Relaxed structures from a DFT study of gaseous Mo(PMe3)2; name: bis(trimethylphosphine)molybdenum

They can include metastable forms and fragments. An ion may have rearranged or come apart. Learned potentials proposed many of the starting structures.

The neutral form of Mo(PMe3)2 (6 C, 18 H, 1 Mo and 2 P atoms, quintet), relaxed in ωB97X-D3(BJ):
27
pbc="F F F"
Mo 0.004 -0.002 0.001
C 1.208 0.227 3.481
P -0.238 0.574 2.423
C -1.581 -0.277 3.32
C -0.577 2.327 2.802
H 2.076 0.785 3.102
H 1.446 -0.845 3.428
H 1.018 0.51 4.529
H -1.424 -1.364 3.259
H -2.541 -0.047 2.835
H -1.619 0.031 4.377
H -0.671 2.494 3.887
H 0.24 2.946 2.404
H -1.507 2.631 2.301
C -0.695 0.471 -3.589
P 0.241 -0.575 -2.422
C 1.931 -0.493 -3.107
C -0.286 -2.254 -2.906
H -0.536 0.154 -4.633
H -1.766 0.413 -3.347
H -0.378 1.517 -3.471
H 1.947 -0.759 -4.176
H 2.581 -1.18 -2.547
H 2.324 0.526 -2.977
H -1.345 -2.39 -2.643
H -0.151 -2.424 -3.987
H 0.301 -2.993 -2.343

The cation of Mo(PMe3)2 (6 C, 18 H, 1 Mo and 2 P atoms, charge +1, sextet), relaxed in ωB97X-D3(BJ):
27
pbc="F F F"
Mo 0 -0.005 0.001
C 1.239 0.299 3.487
P -0.248 0.595 2.486
C -1.553 -0.32 3.358
C -0.649 2.339 2.803
H 2.078 0.893 3.095
H 1.514 -0.765 3.442
H 1.062 0.579 4.537
H -1.349 -1.4 3.309
H -2.526 -0.128 2.883
H -1.603 -0.013 4.414
H -0.741 2.526 3.884
H 0.141 2.985 2.394
H -1.599 2.599 2.313
C -0.706 0.461 -3.612
P 0.248 -0.599 -2.485
C 1.948 -0.496 -3.119
C -0.279 -2.283 -2.917
H -0.552 0.153 -4.657
H -1.777 0.393 -3.372
H -0.389 1.508 -3.497
H 1.98 -0.761 -4.187
H 2.598 -1.184 -2.56
H 2.332 0.527 -2.993
H -1.339 -2.421 -2.659
H -0.146 -2.467 -3.994
H 0.314 -3.017 -2.353

The anion of Mo(PMe3)2 (6 C, 18 H, 1 Mo and 2 P atoms, charge -1, sextet), relaxed in ωB97X-D3(BJ):
27
pbc="F F F"
Mo -1.003 -1.852 0.345
C 1.312 -0.127 2.279
P -0.471 -0.071 1.805
C -1.176 0.16 3.51
C -0.588 1.71 1.302
H 1.937 -0.064 1.378
H 1.517 -1.089 2.772
H 1.576 0.694 2.968
H -1.046 -0.781 4.065
H -2.259 0.339 3.419
H -0.712 0.994 4.07
H -0.226 2.395 2.088
H -0.006 1.871 0.383
H -1.641 1.948 1.082
C -1.145 0.423 -2.307
P -0.082 -0.922 -1.624
C 1.552 -0.048 -1.619
C 0.192 -1.845 -3.216
H -0.712 0.861 -3.223
H -2.134 0.004 -2.545
H -1.279 1.209 -1.552
H 1.808 0.373 -2.607
H 2.335 -0.764 -1.324
H 1.533 0.759 -0.873
H -0.754 -2.331 -3.498
H 0.544 -1.202 -4.044
H 0.928 -2.644 -3.035
